Relaxed crystal structures

AgAuInGaTe4 (I-4), relaxed in HSE06+D3:
{"group": "I-4", "cell": {"a": 6.3, "c": 12.26}, "sites": [["Ag", "2a", 0, 0, 0], ["Au", "2c", 0, 0.5, 0.25], ["In", "2d", 0, 0.5, 0.75], ["Ga", "2b", 0, 0, 0.5], ["Te", "8g", 0.2359, 0.2454, 0.3793]]}

AgAuInAlTe4 (I-4), relaxed in HSE06+D3:
{"group": "I-4", "cell": {"a": 6.308, "c": 12.218}, "sites": [["Ag", "2a", 0, 0, 0], ["Au", "2c", 0, 0.5, 0.25], ["In", "2d", 0, 0.5, 0.75], ["Al", "2b", 0, 0, 0.5], ["Te", "8g", 0.2356, 0.2443, 0.3797]]}

AgAuGa2Te4 (I-4), relaxed in HSE06+D3:
{"group": "I-4", "cell": {"a": 6.211, "c": 11.984}, "sites": [["Ag", "2a", 0, 0, 0], ["Au", "2c", 0, 0.5, 0.25], ["Ga", "2d", 0, 0.5, 0.75], ["Ga", "2b", 0, 0, 0.5], ["Te", "8g", 0.2481, 0.2347, 0.3742]]}

AgZnAuSiTe4 (I-4), relaxed in HSE06+D3:
{"group": "I-4", "cell": {"a": 6.198, "c": 11.714}, "sites": [["Ag", "2a", 0, 0, 0], ["Au", "2c", 0, 0.5, 0.25], ["Zn", "2d", 0, 0.5, 0.75], ["Si", "2b", 0, 0, 0.5], ["Te", "8g", 0.2388, 0.2276, 0.3766]]}

CuZnAuSiTe4 (I-4), relaxed in HSE06+D3:
{"group": "I-4", "cell": {"a": 5.996, "c": 11.887}, "sites": [["Cu", "2a", 0, 0, 0], ["Au", "2c", 0, 0.5, 0.25], ["Zn", "2d", 0, 0.5, 0.75], ["Si", "2b", 0, 0, 0.5], ["Te", "8g", 0.2513, 0.2404, 0.3817]]}

CuCdAuSiTe4 (I-4), relaxed in HSE06+D3:
{"group": "I-4", "cell": {"a": 6.126, "c": 11.906}, "sites": [["Au", "2a", 0, 0, 0], ["Cu", "2c", 0, 0.5, 0.25], ["Cd", "2d", 0, 0.5, 0.75], ["Si", "2b", 0, 0, 0.5], ["Te", "8g", 0.2188, 0.252, 0.3779]]}

CuMgAuSiTe4 (I-4), relaxed in HSE06+D3:
{"group": "I-4", "cell": {"a": 6.103, "c": 11.869}, "sites": [["Au", "2a", 0, 0, 0], ["Cu", "2c", 0, 0.5, 0.25], ["Mg", "2d", 0, 0.5, 0.75], ["Si", "2b", 0, 0, 0.5], ["Te", "8g", 0.222, 0.2481, 0.3764]]}

CuAuAl2Te4 (I-4), relaxed in HSE06+D3:
{"group": "I-4", "cell": {"a": 6.068, "c": 11.905}, "sites": [["Cu", "2a", 0, 0, 0], ["Au", "2c", 0, 0.5, 0.25], ["Al", "2d", 0, 0.5, 0.75], ["Al", "2b", 0, 0, 0.5], ["Te", "8g", 0.2603, 0.2451, 0.3797]]}

AgZnAuSiTe4 (I-4), relaxed in HSE06+D3:
{"group": "I-4", "cell": {"a": 6.148, "c": 11.884}, "sites": [["Au", "2a", 0, 0, 0], ["Ag", "2c", 0, 0.5, 0.25], ["Zn", "2d", 0, 0.5, 0.75], ["Si", "2b", 0, 0, 0.5], ["Te", "8g", 0.2427, 0.2282, 0.3783]]}

CuZnAuSiTe4 (I-4), relaxed in HSE06+D3:
{"group": "I-4", "cell": {"a": 6.036, "c": 11.673}, "sites": [["Au", "2a", 0, 0, 0], ["Cu", "2c", 0, 0.5, 0.25], ["Zn", "2d", 0, 0.5, 0.75], ["Si", "2b", 0, 0, 0.5], ["Te", "8g", 0.2313, 0.2415, 0.3725]]}

CuCdAuSiTe4 (I-4), relaxed in HSE06+D3:
{"group": "I-4", "cell": {"a": 6.052, "c": 12.293}, "sites": [["Cu", "2a", 0, 0, 0], ["Au", "2c", 0, 0.5, 0.25], ["Cd", "2d", 0, 0.5, 0.75], ["Si", "2b", 0, 0, 0.5], ["Te", "8g", 0.2391, 0.251, 0.387]]}

CuCdAuSiTe4 (Pc), relaxed in HSE06+D3:
{"group": "Pn", "cell": {"a": 8.575, "b": 7.348, "c": 7.088, "beta": 90.04}, "sites": [["Cu", "2a", 0.25, 0.3199, 0], ["Au", "2a", 0.744, 0.3221, 0.0092], ["Cd", "2a", -0.0076, 0.8505, -0.0101], ["Si", "2a", -0.0053, 0.1734, 0.4903], ["Te", "2a", 0.227, 0.3343, 0.3571], ["Te", "2a", 0.7602, 0.3494, 0.3829], ["Te", "2a", 0.0055, 0.1986, 0.8426], ["Te", "2a", 0.9873, 0.8506, 0.3839]]}
